Relaxed structures: R-3m RbTmO2(10-14) on P42/mnm GeO2(110)

2 cells of RbTmO2(10-14) on 3 of GeO2(110), with [1-210] along [1-11]; the film is strained by +4.0% and +0.2% in the plane and −1.1% along its normal. The learned potential PET-MAD placed the film on the substrate, for up to three pairs of terminations. DFT then relaxed up to 6 Å on each side of the interface, with the rest of the substrate held and the rest of the film rigid, and the same atoms of each slab alone.

The interface (36 Ge, 104 O, 16 Rb and 16 Tm atoms), relaxed in r2SCAN+rVV10:
172
Lattice="2.8753 6.2219 0 -5.7505 6.2219 0 0 0 51.84" pbc="T T F"
O -0.003 0.003 6.588
O -2.878 6.225 6.588
O -0.003 6.225 6.588
O -1.438 1.957 7.686
O -1.44 4.259 7.677
O 1.436 4.259 7.677
Ge -4.315 6.22 7.663
Ge -1.44 6.22 7.663
Ge 1.435 6.22 7.663
O -4.314 8.179 7.686
O -1.438 8.179 7.686
O -1.44 10.481 7.677
Ge -0.002 3.109 7.973
Ge -2.877 9.331 7.973
Ge -0.002 9.331 7.973
O -2.875 6.217 9.028
O 0 6.217 9.028
O -2.875 12.438 9.028
O -2.876 3.111 9.77
O -0.001 3.111 9.77
O -2.876 9.333 9.77
Ge -2.876 6.221 10.9
Ge 0 6.221 10.9
Ge 2.875 6.221 10.9
Ge -1.438 3.11 11.009
Ge 1.437 3.11 11.009
O -4.313 4.997 10.958
O -1.438 4.997 10.958
O 1.438 4.997 10.958
O -4.313 7.445 10.954
O -1.438 7.445 10.954
O 1.437 7.445 10.954
Ge -1.438 9.332 11.009
O -2.875 3.111 12.166
O 0 3.111 12.166
O -2.875 9.333 12.166
O 0 0 12.856
O -2.875 6.222 12.856
O 0 6.222 12.856
O -1.438 1.901 14.067
Ge -2.875 3.111 14.067
Ge 0 3.111 14.067
O -1.438 4.321 14.067
O 1.438 4.321 14.067
Ge -4.313 6.222 14.067
Ge -1.438 6.222 14.067
Ge 1.438 6.222 14.067
O -4.313 8.123 14.067
O -1.438 8.123 14.067
Ge -2.875 9.333 14.067
O -1.438 10.543 14.067
O 0 0 15.277
O -2.875 6.222 15.277
O 0 6.222 15.277
O -2.875 3.111 15.967
O 0 3.111 15.967
O -2.875 9.333 15.967
Ge 0 0 17.177
Ge -1.438 3.111 17.177
Ge 1.438 3.111 17.177
O -4.313 5.012 17.177
O -1.438 5.012 17.177
O 1.438 5.012 17.177
Ge -2.875 6.222 17.177
Ge 0 6.222 17.177
O -4.313 7.432 17.177
O -1.438 7.432 17.177
O 1.438 7.432 17.177
Ge -1.438 9.333 17.177
O -2.875 3.111 18.388
O 0 3.111 18.388
O -2.875 9.333 18.388
O 0 0 19.078
O -2.875 6.222 19.078
O 0 6.222 19.078
Ge -4.312 6.223 20.2
O -1.431 1.903 20.31
Ge -2.869 3.112 20.335
Ge -0.002 3.123 20.327
O -1.444 4.323 20.293
O 1.442 4.319 20.275
Ge -1.381 6.221 20.312
Ge 1.383 6.222 20.3
O -4.317 8.111 20.316
O -1.436 8.13 20.308
Ge -2.877 9.335 20.3
O -1.434 10.556 20.299
O -2.882 6.209 21.47
O 0.009 6.212 21.516
O -2.874 12.439 21.462
O -0.004 3.135 22.227
O -2.883 9.361 22.198
O -2.861 3.162 22.251
Ge -2.86 6.227 23.236
Ge 2.851 6.237 23.217
Ge 1.445 3.148 23.48
O -4.322 5.073 23.549
O -4.315 7.388 23.548
O -1.458 7.397 23.521
Ge -1.448 9.331 23.49
Ge -1.418 3.134 23.589
O 1.485 7.426 23.639
O 1.467 5.103 23.669
O -1.503 5.073 23.754
Ge -0.006 6.29 24.068
O -2.87 9.318 24.615
O 0.063 3.163 24.661
O -0.043 9.274 24.673
O -0.062 6.388 25.824
Rb -5.154 7.291 26.501
Rb 1.806 4.15 26.736
Tm -0.496 8.782 26.874
Tm -1.92 5.425 27.022
O -1.385 3.344 27.08
O -3.931 4.646 27.159
O -2.412 7.609 27.196
O -0.569 8.695 29.133
O -1.922 5.584 29.157
Rb 1.134 6.273 29.325
Rb -0.364 3.105 29.435
Tm -4.048 4.644 29.418
Tm -2.588 7.764 29.374
O -4.672 6.809 29.63
O -3.227 9.96 29.626
O -4.091 4.647 31.633
O -2.654 7.758 31.633
Rb -1.165 5.339 31.878
Tm -4.757 6.89 31.875
Rb 0.273 8.45 31.878
Tm -3.32 10.001 31.875
O 0.328 2.913 32.118
O 1.766 6.024 32.118
O -4.829 6.833 34.123
O -3.391 9.944 34.123
Tm 0.256 2.854 34.364
Rb -3.339 4.414 34.367
Tm 1.694 5.965 34.364
Rb -1.902 7.525 34.367
O -0.409 5.099 34.607
O 1.029 8.21 34.607
O 0.185 2.797 36.612
O 1.622 5.908 36.612
Tm -0.481 5.04 36.853
Rb -4.077 6.599 36.856
Tm 0.957 8.151 36.853
Rb -2.639 9.71 36.856
O -2.584 4.174 37.096
O -1.146 7.285 37.096
O -0.552 4.982 39.101
O 0.885 8.093 39.101
Rb 0.937 2.563 39.346
Tm -2.656 4.114 39.343
Rb 2.374 5.674 39.346
Tm -1.218 7.225 39.343
O -3.321 6.359 39.586
O -1.883 9.47 39.586
O -2.747 4.184 41.66
O -1.309 7.295 41.66
Rb -1.34 1.725 41.91
Rb 0.098 4.836 41.91
Tm -3.386 6.356 41.912
Tm -1.949 9.467 41.912
O -4.083 8.56 42.096
O -2.645 11.672 42.096
O -3.561 6.433 44.19
O -2.123 9.544 44.19
Tm -4.285 8.648 44.276
Tm -2.847 11.759 44.276
O -0.532 1.458 44.515
O 0.906 4.569 44.515
Rb -2.116 3.951 44.772
Rb -0.678 7.062 44.772

The strained slab of R-3m RbTmO2(10-14) alone (32 O, 16 Rb and 16 Tm atoms), relaxed in r2SCAN+rVV10:
64
Lattice="2.8753 6.2219 0 -5.7505 6.2219 0 0 0 32" pbc="T T F"
Rb 0.4 1.114 6.99
Rb 1.836 4.226 6.988
O -1.293 3.625 7.222
O 0.145 6.735 7.222
O -3.932 4.835 7.535
Tm -1.807 5.751 7.47
O -2.494 7.946 7.535
Tm -0.37 8.862 7.47
O -2.004 5.837 9.581
O -0.567 8.948 9.581
Rb -0.388 3.335 9.767
Tm -4.099 4.913 9.771
Rb 1.048 6.446 9.768
Tm -2.662 8.024 9.771
O -4.71 7.074 10.001
O -3.272 10.185 10.001
O -4.145 4.9 12.022
O -2.707 8.011 12.022
Rb -1.218 5.592 12.266
Tm -4.811 7.143 12.263
Rb 0.22 8.703 12.266
Tm -3.373 10.254 12.263
O 0.275 3.166 12.506
O 1.713 6.277 12.506
O -4.882 7.086 14.511
O -3.444 10.197 14.511
Tm 0.203 3.107 14.752
Rb -3.393 4.667 14.756
Tm 1.64 6.218 14.752
Rb -1.955 7.777 14.756
O -1.9 2.241 14.995
O -0.462 5.352 14.995
O 0.131 3.05 17
O 1.569 6.16 17
Tm -1.972 2.181 17.242
Tm -0.535 5.292 17.242
Rb -4.13 6.852 17.245
Rb -2.692 9.963 17.245
O -2.637 4.426 17.485
O -1.2 7.537 17.485
O -0.606 5.235 19.489
O 0.832 8.346 19.489
Rb 0.883 2.816 19.734
Tm -2.709 4.367 19.731
Rb 2.321 5.927 19.734
Tm -1.272 7.478 19.731
O -3.374 6.612 19.974
O -1.937 9.723 19.974
O -2.8 4.436 22.049
O -1.363 7.548 22.049
Rb -1.393 1.978 22.298
Rb 0.044 5.089 22.298
Tm -3.44 6.609 22.301
Tm -2.002 9.72 22.301
O -4.136 8.813 22.484
O -2.698 11.924 22.484
O -3.614 6.686 24.578
O -2.176 9.796 24.578
Tm -4.338 8.901 24.664
Tm -2.901 12.012 24.664
O -0.585 1.711 24.904
O 0.852 4.822 24.904
Rb -2.169 4.204 25.16
Rb -0.732 7.315 25.16
